Relaxed crystal structures

Hf2ZrNi4Si4 (Immm), relaxed in r2SCAN:
{"group": "Immm", "cell": {"a": 3.832, "b": 6.355, "c": 12.588}, "sites": [["Hf", "4i", 0, 0, 0.3733], ["Zr", "2b", 0, 0.5, 0.5], ["Ni", "8l", 0, 0.1994, 0.1768], ["Si", "4g", 0, 0.3073, 0], ["Si", "4j", 0.5, 0, 0.2146]]}

Hf2ZrNi4Si4 (Immm), relaxed in PBEsol:
{"group": "Immm", "cell": {"a": 3.817, "b": 6.327, "c": 12.544}, "sites": [["Hf", "4i", 0, 0, 0.3737], ["Zr", "2b", 0, 0.5, 0.5], ["Ni", "8l", 0, 0.1991, 0.1765], ["Si", "4g", 0, 0.3063, 0], ["Si", "4j", 0.5, 0, 0.2146]]}
